Relaxed surfaces of Y3ZrN4 (Cmmm)

Miller indices refer to the conventional cell with roughly a = 6.8 Å, b = 9.6 Å, c = 3.4 Å. A slab's termination, or an adsorbate's site, needn't be the most stable one. Unless it was free, the lattice is the bulk crystal's, which may come from another functional.

A (010) slab with N2Y2 beyond the crystal's formula (N10Y8Zr2), relaxed in r2SCAN:
20
Lattice="3.3903 0 0 0 6.8075 0 0 0 25.0567" pbc="T T F"
N 0 0 7.79
Y 1.695 1.701 7.78
Y 1.695 5.106 7.78
N 0 3.404 7.893
Y 0 0 10.148
N 1.695 1.794 10.096
Zr 0 3.404 10.132
N 1.695 5.013 10.096
N 0 3.404 12.434
Y 1.695 1.702 12.528
Y 1.695 5.106 12.528
N 0 0 12.622
Zr 0 0 14.925
Y 0 3.404 14.908
N 1.695 1.61 14.961
N 1.695 5.198 14.961
N 0 0 17.164
Y 1.695 1.702 17.276
N 0 3.404 17.266
Y 1.695 5.105 17.276

A (010) slab with N2Y4 beyond the crystal's formula (N18Y16Zr4), relaxed in r2SCAN:
38
Lattice="3.3903 0 0 0 13.6149 0 0 0 25.0567" pbc="T T F"
Y 1.695 1.66 7.799
Y 1.695 4.951 7.755
Y 1.695 8.667 7.77
Y 1.695 11.951 7.809
N 0 13.613 7.801
N 0 3.418 7.862
N 0 10.197 7.877
N 1.695 1.784 10.099
N 1.695 5.005 10.071
N 1.695 8.613 10.083
N 1.695 11.829 10.109
Zr 0 3.403 10.164
Y 0 6.809 10.193
Zr 0 10.213 10.183
Y 0 13.612 10.179
N 0 3.399 12.427
Y 1.695 1.702 12.528
Y 1.695 5.104 12.51
Y 1.695 8.509 12.528
N 0 10.216 12.465
Y 1.695 11.915 12.546
N 0 0.004 12.629
N 0 6.803 12.591
Zr 0 0.001 14.893
Y 0 3.406 14.878
N 1.695 5.19 14.947
Zr 0 6.806 14.874
Y 0 10.209 14.863
N 1.695 1.619 14.958
N 1.695 8.406 14.974
N 1.695 12.014 14.985
Y 1.695 5.068 17.248
N 0 6.821 17.179
N 0 13.601 17.194
Y 1.695 1.744 17.257
N 0 3.406 17.255
Y 1.695 8.352 17.286
Y 1.695 12.068 17.302

A (010) slab with N2YZr beyond the crystal's formula (N10Y7Zr3), relaxed in r2SCAN:
20
Lattice="3.3903 0 0 0 6.8075 0 0 0 24.8907" pbc="T T F"
Y 0 0 7.677
N 1.695 1.818 7.675
N 1.695 4.99 7.675
Zr 0 3.404 7.827
N 0 3.404 9.914
N 0 0 10.039
Y 1.695 1.673 10.078
Y 1.695 5.135 10.078
Zr 0 0 12.445
N 1.695 1.617 12.445
Y 0 3.404 12.445
N 1.695 5.19 12.445
Y 1.695 1.673 14.812
Y 1.695 5.135 14.812
N 0 0 14.851
N 0 3.404 14.977
Zr 0 3.404 17.063
Y 0 0 17.214
N 1.695 1.818 17.216
N 1.695 4.99 17.216
